Relaxed structures from a DFT study of Al(C2H5) adsorbed on Al-terminated RuAl(100)

They can include metastable forms and reference structures, such as a clean host or a free molecule. Learned potentials proposed many of the starting structures, and made any amorphous part.

A slab (Al49C2H5Ru36), relaxed in rev-vdW-DF2 with the first 48 atoms held:
92
Lattice="10.7907 0 0 -4.1503 9.9606 0 0 0 27.5" pbc="T T F"
Al 0 0 6
Al 4.15 0.83 6
Al 8.3 1.66 6
Al 1.66 2.49 6
Al 5.81 3.32 6
Al -0.83 4.15 6
Al 3.32 4.98 6
Al 7.471 5.81 6
Al 0.83 6.64 6
Al 4.98 7.471 6
Al -1.66 8.3 6
Al 2.49 9.131 6
Ru 2.075 0.415 7.496
Ru 6.225 1.245 7.496
Ru -0.415 2.075 7.496
Ru 3.735 2.905 7.496
Ru 7.886 3.735 7.496
Ru 1.245 4.565 7.496
Ru 5.395 5.395 7.496
Ru -1.245 6.225 7.496
Ru 2.905 7.056 7.496
Ru 7.055 7.886 7.496
Ru 0.415 8.716 7.496
Ru 4.565 9.546 7.496
Al 0 0 8.993
Al 4.15 0.83 8.993
Al 8.3 1.66 8.993
Al 1.66 2.49 8.993
Al 5.81 3.32 8.993
Al -0.83 4.15 8.993
Al 3.32 4.98 8.993
Al 7.471 5.81 8.993
Al 0.83 6.64 8.993
Al 4.98 7.471 8.993
Al -1.66 8.3 8.993
Al 2.49 9.131 8.993
Ru 2.075 0.415 10.489
Ru 6.225 1.245 10.489
Ru -0.415 2.075 10.489
Ru 3.735 2.905 10.489
Ru 7.886 3.735 10.489
Ru 1.245 4.565 10.489
Ru 5.395 5.395 10.489
Ru -1.245 6.225 10.489
Ru 2.905 7.056 10.489
Ru 7.055 7.886 10.489
Ru 0.415 8.716 10.489
Ru 4.565 9.546 10.489
Al 4.152 0.828 11.978
Al 8.301 1.654 11.979
Al 1.659 2.486 11.965
Al 5.81 3.312 11.971
Al -0.83 4.148 11.964
Al 3.32 4.997 11.968
Al 7.463 5.817 11.964
Al 0.834 6.648 11.972
Al 4.98 7.47 11.98
Al -1.654 8.305 11.972
Al 2.493 9.12 11.981
Al 6.634 9.957 11.975
Ru 2.083 0.42 13.535
Ru 6.233 1.218 13.499
Ru -0.419 2.075 13.527
Ru 3.738 2.913 13.499
Ru 7.874 3.732 13.498
Ru 1.242 4.561 13.525
Ru 5.398 5.375 13.55
Ru -1.25 6.225 13.518
Ru 7.062 7.886 13.538
Ru 0.426 8.73 13.54
Ru 4.548 9.554 13.55
Ru 2.904 7.07 13.555
Al 10.785 0.006 14.791
Al 1.669 2.49 14.788
Al 5.811 3.29 14.846
Al -0.85 4.145 14.78
Al 3.313 4.983 14.792
Al 7.477 5.797 14.792
Al 0.818 6.637 14.779
Al 4.986 7.467 14.787
Al -1.643 8.306 14.794
Al 4.157 0.866 14.868
Al 8.308 1.697 14.885
Al 2.485 9.121 14.938
Al 6.297 1.241 16.625
H 2.242 8.14 16.816
C 2.435 9.15 17.252
H 4.607 8.953 17.391
H 1.558 9.244 17.92
C 3.736 9.063 18.06
H 8.063 0.016 18.648
H 3.733 8.207 18.756

A slab (Al49C2H5Ru36), relaxed in rev-vdW-DF2 with the first 48 atoms held:
92
Lattice="10.7907 0 0 -4.1503 9.9606 0 0 0 27.5" pbc="T T F"
Al 0 0 6
Al 4.15 0.83 6
Al 8.3 1.66 6
Al 1.66 2.49 6
Al 5.81 3.32 6
Al -0.83 4.15 6
Al 3.32 4.98 6
Al 7.471 5.81 6
Al 0.83 6.64 6
Al 4.98 7.471 6
Al -1.66 8.3 6
Al 2.49 9.131 6
Ru 2.075 0.415 7.496
Ru 6.225 1.245 7.496
Ru -0.415 2.075 7.496
Ru 3.735 2.905 7.496
Ru 7.886 3.735 7.496
Ru 1.245 4.565 7.496
Ru 5.395 5.395 7.496
Ru -1.245 6.225 7.496
Ru 2.905 7.056 7.496
Ru 7.055 7.886 7.496
Ru 0.415 8.716 7.496
Ru 4.565 9.546 7.496
Al 0 0 8.993
Al 4.15 0.83 8.993
Al 8.3 1.66 8.993
Al 1.66 2.49 8.993
Al 5.81 3.32 8.993
Al -0.83 4.15 8.993
Al 3.32 4.98 8.993
Al 7.471 5.81 8.993
Al 0.83 6.64 8.993
Al 4.98 7.471 8.993
Al -1.66 8.3 8.993
Al 2.49 9.131 8.993
Ru 2.075 0.415 10.489
Ru 6.225 1.245 10.489
Ru -0.415 2.075 10.489
Ru 3.735 2.905 10.489
Ru 7.886 3.735 10.489
Ru 1.245 4.565 10.489
Ru 5.395 5.395 10.489
Ru -1.245 6.225 10.489
Ru 2.905 7.056 10.489
Ru 7.055 7.886 10.489
Ru 0.415 8.716 10.489
Ru 4.565 9.546 10.489
Al 4.163 0.836 11.968
Al 8.289 1.66 11.981
Al 1.651 2.487 11.972
Al 5.807 3.317 11.976
Al -0.835 4.146 11.977
Al 3.328 4.979 11.964
Al 7.473 5.804 11.97
Al 0.828 6.642 11.965
Al 4.977 7.483 11.972
Al -1.661 8.297 11.966
Al 2.5 9.136 11.975
Al 6.639 9.959 11.98
Ru 2.078 0.424 13.501
Ru -0.442 2.063 13.501
Ru 3.713 2.902 13.547
Ru 7.892 3.73 13.534
Ru 1.247 4.56 13.495
Ru 5.393 5.404 13.527
Ru -1.242 6.217 13.537
Ru 2.905 7.054 13.531
Ru 7.059 7.885 13.525
Ru 0.416 8.712 13.52
Ru 6.236 1.25 13.559
Ru 4.579 9.572 13.552
Al 4.147 0.822 14.79
Al 1.629 2.491 14.848
Al 5.801 3.334 14.781
Al 3.312 4.982 14.791
Al 7.476 5.801 14.794
Al 0.83 6.627 14.787
Al 4.985 7.488 14.788
Al -1.661 8.313 14.784
Al 2.492 9.129 14.786
Al 8.289 1.677 14.934
Al -0.8 4.135 14.856
Al -4.104 9.939 14.891
Al -0.411 1.957 16.626
H 7.326 1.952 16.811
C 8.327 1.735 17.257
H 3.927 9.531 17.4
H 8.437 2.611 17.924
C 8.201 0.44 18.069
H 9.104 0.241 18.666
H 7.34 0.466 18.756

A slab (Al49C2H5Ru36), relaxed in rev-vdW-DF2 with the first 48 atoms held:
92
Lattice="10.7907 0 0 -4.1503 9.9606 0 0 0 27.5" pbc="T T F"
Al 0 0 6
Al 4.15 0.83 6
Al 8.3 1.66 6
Al 1.66 2.49 6
Al 5.81 3.32 6
Al -0.83 4.15 6
Al 3.32 4.98 6
Al 7.471 5.81 6
Al 0.83 6.64 6
Al 4.98 7.471 6
Al -1.66 8.3 6
Al 2.49 9.131 6
Ru 2.075 0.415 7.496
Ru 6.225 1.245 7.496
Ru -0.415 2.075 7.496
Ru 3.735 2.905 7.496
Ru 7.886 3.735 7.496
Ru 1.245 4.565 7.496
Ru 5.395 5.395 7.496
Ru -1.245 6.225 7.496
Ru 2.905 7.056 7.496
Ru 7.055 7.886 7.496
Ru 0.415 8.716 7.496
Ru 4.565 9.546 7.496
Al 0 0 8.993
Al 4.15 0.83 8.993
Al 8.3 1.66 8.993
Al 1.66 2.49 8.993
Al 5.81 3.32 8.993
Al -0.83 4.15 8.993
Al 3.32 4.98 8.993
Al 7.471 5.81 8.993
Al 0.83 6.64 8.993
Al 4.98 7.471 8.993
Al -1.66 8.3 8.993
Al 2.49 9.131 8.993
Ru 2.075 0.415 10.489
Ru 6.225 1.245 10.489
Ru -0.415 2.075 10.489
Ru 3.735 2.905 10.489
Ru 7.886 3.735 10.489
Ru 1.245 4.565 10.489
Ru 5.395 5.395 10.489
Ru -1.245 6.225 10.489
Ru 2.905 7.056 10.489
Ru 7.055 7.886 10.489
Ru 0.415 8.716 10.489
Ru 4.565 9.546 10.489
Al 0.006 0 11.972
Al 4.146 0.831 11.98
Al 8.308 1.663 11.964
Al 1.658 2.489 11.968
Al 5.808 3.324 11.98
Al -0.839 4.147 11.967
Al 3.321 4.983 11.968
Al 7.468 5.811 11.972
Al 0.83 6.65 11.968
Al 4.983 7.465 11.973
Al -1.661 8.302 11.972
Al 2.49 9.122 11.964
Ru 2.089 0.421 13.528
Ru 6.219 1.248 13.478
Ru -0.417 2.075 13.543
Ru 3.732 2.908 13.51
Ru 7.874 3.731 13.545
Ru 1.233 4.573 13.503
Ru 5.394 5.379 13.531
Ru -1.247 6.226 13.524
Ru 2.904 7.056 13.545
Ru 7.055 7.885 13.549
Ru 0.415 8.729 13.548
Ru 4.57 9.543 13.522
Al 0.005 0.008 14.792
Al 8.273 1.647 14.785
Al 1.665 2.502 14.789
Al -0.829 4.154 14.793
Al 3.308 4.971 14.79
Al 7.473 5.804 14.795
Al 0.827 6.637 14.794
Al 4.976 7.463 14.793
Al -1.654 8.3 14.795
Al 2.492 9.161 14.786
Al 4.186 0.821 14.931
Al 5.835 3.289 14.928
Al 3.955 2.758 16.683
H 2.55 4.793 17.605
H 1.577 3.332 17.653
C 2.594 3.716 17.853
C 2.943 3.535 19.34
H 2.956 2.471 19.625
H 3.938 3.943 19.574
H 2.215 4.043 19.993

A slab (Al49C2H5Ru36), relaxed in rev-vdW-DF2 with the first 48 atoms held:
92
Lattice="10.7907 0 0 -4.1503 9.9606 0 0 0 27.5" pbc="T T F"
Al 0 0 6
Al 4.15 0.83 6
Al 8.3 1.66 6
Al 1.66 2.49 6
Al 5.81 3.32 6
Al -0.83 4.15 6
Al 3.32 4.98 6
Al 7.471 5.81 6
Al 0.83 6.64 6
Al 4.98 7.471 6
Al -1.66 8.3 6
Al 2.49 9.131 6
Ru 2.075 0.415 7.496
Ru 6.225 1.245 7.496
Ru -0.415 2.075 7.496
Ru 3.735 2.905 7.496
Ru 7.886 3.735 7.496
Ru 1.245 4.565 7.496
Ru 5.395 5.395 7.496
Ru -1.245 6.225 7.496
Ru 2.905 7.056 7.496
Ru 7.055 7.886 7.496
Ru 0.415 8.716 7.496
Ru 4.565 9.546 7.496
Al 0 0 8.993
Al 4.15 0.83 8.993
Al 8.3 1.66 8.993
Al 1.66 2.49 8.993
Al 5.81 3.32 8.993
Al -0.83 4.15 8.993
Al 3.32 4.98 8.993
Al 7.471 5.81 8.993
Al 0.83 6.64 8.993
Al 4.98 7.471 8.993
Al -1.66 8.3 8.993
Al 2.49 9.131 8.993
Ru 2.075 0.415 10.489
Ru 6.225 1.245 10.489
Ru -0.415 2.075 10.489
Ru 3.735 2.905 10.489
Ru 7.886 3.735 10.489
Ru 1.245 4.565 10.489
Ru 5.395 5.395 10.489
Ru -1.245 6.225 10.489
Ru 2.905 7.056 10.489
Ru 7.055 7.886 10.489
Ru 0.415 8.716 10.489
Ru 4.565 9.546 10.489
Al 4.149 0.823 11.975
Al 8.299 1.659 11.964
Al 1.662 2.497 11.972
Al 5.807 3.317 11.965
Al -0.825 4.157 11.973
Al 3.317 4.981 11.978
Al 7.486 5.816 11.968
Al 0.819 6.639 11.98
Al 4.973 7.467 11.971
Al -1.661 8.3 11.98
Al 2.484 9.129 11.979
Al -4.141 9.956 11.965
Ru 2.073 0.421 13.538
Ru 6.227 1.241 13.527
Ru -0.414 2.071 13.519
Ru 3.737 2.914 13.534
Ru 7.883 3.73 13.525
Ru 1.255 4.581 13.541
Ru 5.402 5.401 13.498
Ru 2.878 7.052 13.499
Ru 4.567 9.534 13.497
Ru -1.231 6.23 13.555
Ru 7.036 7.88 13.551
Ru 0.429 8.703 13.55
Al 10.776 0.001 14.792
Al 4.159 0.827 14.791
Al 8.304 1.64 14.78
Al 1.659 2.508 14.794
Al 5.807 3.328 14.788
Al -0.828 4.139 14.78
Al 7.476 5.804 14.792
Al 4.952 7.459 14.848
Al -1.665 8.305 14.788
Al 3.352 5 14.867
Al 0.825 6.633 14.936
Al 2.522 9.151 14.885
Al 2.878 7.115 16.623
H 0.01 6.056 16.814
C 0.879 6.6 17.258
H -0.091 8.552 17.415
H 1.288 5.812 17.917
C 0.319 7.77 18.077
H 1.102 8.255 18.681
H -0.484 7.448 18.761

A slab (Al49C2H5Ru36), relaxed in rev-vdW-DF2 with the first 48 atoms held:
92
Lattice="10.7907 0 0 -4.1503 9.9606 0 0 0 27.5" pbc="T T F"
Al 0 0 6
Al 4.15 0.83 6
Al 8.3 1.66 6
Al 1.66 2.49 6
Al 5.81 3.32 6
Al -0.83 4.15 6
Al 3.32 4.98 6
Al 7.471 5.81 6
Al 0.83 6.64 6
Al 4.98 7.471 6
Al -1.66 8.3 6
Al 2.49 9.131 6
Ru 2.075 0.415 7.496
Ru 6.225 1.245 7.496
Ru -0.415 2.075 7.496
Ru 3.735 2.905 7.496
Ru 7.886 3.735 7.496
Ru 1.245 4.565 7.496
Ru 5.395 5.395 7.496
Ru -1.245 6.225 7.496
Ru 2.905 7.056 7.496
Ru 7.055 7.886 7.496
Ru 0.415 8.716 7.496
Ru 4.565 9.546 7.496
Al 0 0 8.993
Al 4.15 0.83 8.993
Al 8.3 1.66 8.993
Al 1.66 2.49 8.993
Al 5.81 3.32 8.993
Al -0.83 4.15 8.993
Al 3.32 4.98 8.993
Al 7.471 5.81 8.993
Al 0.83 6.64 8.993
Al 4.98 7.471 8.993
Al -1.66 8.3 8.993
Al 2.49 9.131 8.993
Ru 2.075 0.415 10.489
Ru 6.225 1.245 10.489
Ru -0.415 2.075 10.489
Ru 3.735 2.905 10.489
Ru 7.886 3.735 10.489
Ru 1.245 4.565 10.489
Ru 5.395 5.395 10.489
Ru -1.245 6.225 10.489
Ru 2.905 7.056 10.489
Ru 7.055 7.886 10.489
Ru 0.415 8.716 10.489
Ru 4.565 9.546 10.489
Al 4.152 0.828 11.978
Al 8.301 1.654 11.979
Al 1.658 2.486 11.965
Al 5.81 3.312 11.971
Al -0.83 4.148 11.964
Al 3.319 4.997 11.968
Al 7.463 5.817 11.964
Al 0.834 6.648 11.972
Al 4.98 7.47 11.98
Al -1.654 8.305 11.972
Al 2.493 9.12 11.98
Al 6.634 9.957 11.975
Ru 2.083 0.42 13.535
Ru 6.233 1.218 13.499
Ru -0.419 2.075 13.528
Ru 3.738 2.913 13.498
Ru 7.874 3.732 13.497
Ru 1.242 4.561 13.525
Ru 5.398 5.375 13.549
Ru -1.25 6.225 13.519
Ru 7.062 7.886 13.538
Ru 0.426 8.731 13.541
Ru 4.549 9.554 13.549
Ru 2.904 7.07 13.555
Al 10.784 0.006 14.792
Al 1.669 2.49 14.788
Al 5.811 3.29 14.847
Al -0.85 4.145 14.781
Al 3.313 4.982 14.791
Al 7.477 5.797 14.792
Al 0.819 6.638 14.779
Al 4.986 7.467 14.787
Al -1.643 8.307 14.794
Al 4.155 0.866 14.869
Al 8.306 1.697 14.884
Al 2.486 9.122 14.937
Al 6.287 1.24 16.622
H 2.266 8.143 16.817
C 2.44 9.156 17.255
H 4.614 8.989 17.404
H 1.558 9.236 17.917
C 3.739 9.089 18.069
H 8.05 0.046 18.655
H 3.744 8.236 18.768
